Relaxed surfaces of GeMgCs2Te2Se2 (P-421m)

Miller indices refer to the conventional cell with roughly a = 8.7 Å, c = 7.0 Å. A slab's termination, or an adsorbate's site, needn't be the most stable one. Unless it was free, the lattice is the bulk crystal's, which may come from another functional.

A (110) slab (8 Cs, 4 Ge, 4 Mg, 8 Se and 8 Te atoms), relaxed in r2SCAN+rVV10:
32
Lattice="7.0059 0 0 0 12.2265 0 0 0 28.6065" pbc="T T F"
Cs 2.079 12.203 8.23
Cs 4.626 5.986 8.271
Te 0.245 3.181 9.11
Se 3.674 9.209 9.269
Te 6.841 7.161 11.009
Mg 5.203 3.011 11.136
Mg 1.849 9.146 11.128
Ge 5.204 9.184 11.104
Te 6.846 11.192 11.052
Se 3.326 1.223 11.191
Ge 1.841 3.088 11.188
Se 3.378 4.888 11.289
Se 3.701 9.172 12.968
Te 0.142 3.052 13.158
Cs 5.256 0.002 14.318
Cs 1.815 6.103 14.327
Cs 5.256 6.115 14.288
Cs 1.815 12.216 14.279
Te 0.142 9.165 15.449
Se 3.701 3.059 15.639
Se 3.378 11.001 17.317
Se 3.326 7.336 17.416
Ge 1.841 9.201 17.418
Mg 1.849 3.033 17.479
Ge 5.204 3.071 17.502
Mg 5.203 9.124 17.47
Te 6.841 1.048 17.597
Te 6.846 5.078 17.554
Se 3.674 3.095 19.338
Te 0.245 9.294 19.497
Cs 4.626 12.099 20.336
Cs 2.079 6.09 20.376

A (100) slab (8 Cs, 4 Ge, 4 Mg, 8 Se and 8 Te atoms), relaxed in r2SCAN+rVV10:
32
Lattice="7.0059 0 0 0 8.6454 0 0 0 32.1501" pbc="T T F"
Te 0.213 5.618 7.876
Se 3.356 2.981 8.186
Cs 5.291 0.053 9.25
Ge 1.849 4.322 9.418
Mg 5.183 4.356 9.389
Cs 1.831 8.625 9.502
Se 3.354 5.668 10.727
Te 0.156 2.938 10.863
Te 6.876 7.266 12.373
Se 3.727 1.288 12.487
Mg 1.895 0.003 13.824
Ge 5.22 0.003 13.833
Cs 5.233 4.318 13.838
Cs 1.811 4.344 13.851
Se 3.716 7.358 15.165
Te 6.897 1.378 15.281
Te 0.109 5.701 16.869
Se 3.29 3.035 16.985
Cs 5.195 0.022 18.299
Ge 1.786 4.325 18.317
Mg 5.111 4.325 18.326
Cs 1.773 8.641 18.312
Se 3.279 5.61 19.663
Te 0.13 2.944 19.777
Te 6.85 7.26 21.287
Se 3.652 1.346 21.423
Cs 5.174 4.303 22.648
Ge 5.157 8.644 22.732
Mg 1.823 0.033 22.761
Cs 1.715 4.376 22.9
Se 3.65 7.303 23.964
Te 6.793 1.295 24.274

A (110) slab (12 Cs, 6 Ge, 6 Mg, 12 Se and 12 Te atoms), relaxed in r2SCAN+rVV10 with the first 20 atoms held:
48
Lattice="7.0059 0 0 0 12.2265 0 0 0 34.7197" pbc="T T F"
Cs 1.795 0 14.303
Cs 5.211 0 14.303
Cs 1.795 6.113 14.303
Cs 5.211 6.113 14.303
Te 0.116 9.17 15.379
Se 3.715 3.057 15.518
Te 6.89 1.075 17.36
Mg 1.891 3.057 17.36
Ge 5.219 3.057 17.36
Te 6.89 5.038 17.36
Se 3.291 7.328 17.36
Ge 1.787 9.17 17.36
Mg 5.115 9.17 17.36
Se 3.291 11.011 17.36
Se 3.715 3.057 19.201
Te 0.116 9.17 19.341
Cs 1.795 0 20.416
Cs 5.211 0 20.416
Cs 1.795 6.113 20.416
Cs 5.211 6.113 20.416
Cs 2.059 12.198 8.234
Cs 4.618 5.992 8.269
Te 0.227 3.18 9.103
Se 3.659 9.209 9.282
Te 6.823 7.162 11.021
Mg 5.184 3.011 11.132
Mg 1.832 9.148 11.139
Ge 5.189 9.186 11.116
Te 6.83 11.194 11.064
Se 3.305 1.223 11.192
Ge 1.822 3.089 11.182
Se 3.36 4.889 11.28
Se 3.683 9.174 12.98
Te 0.124 3.054 13.151
Te 0.124 3.054 21.569
Se 3.683 9.174 21.74
Se 3.36 4.889 23.44
Se 3.305 1.223 23.528
Ge 1.822 3.089 23.537
Mg 5.184 3.011 23.588
Mg 1.832 9.148 23.58
Ge 5.189 9.186 23.603
Te 6.823 7.162 23.699
Te 6.83 11.194 23.656
Se 3.659 9.209 25.437
Te 0.227 3.18 25.617
Cs 4.618 5.992 26.451
Cs 2.059 12.198 26.485
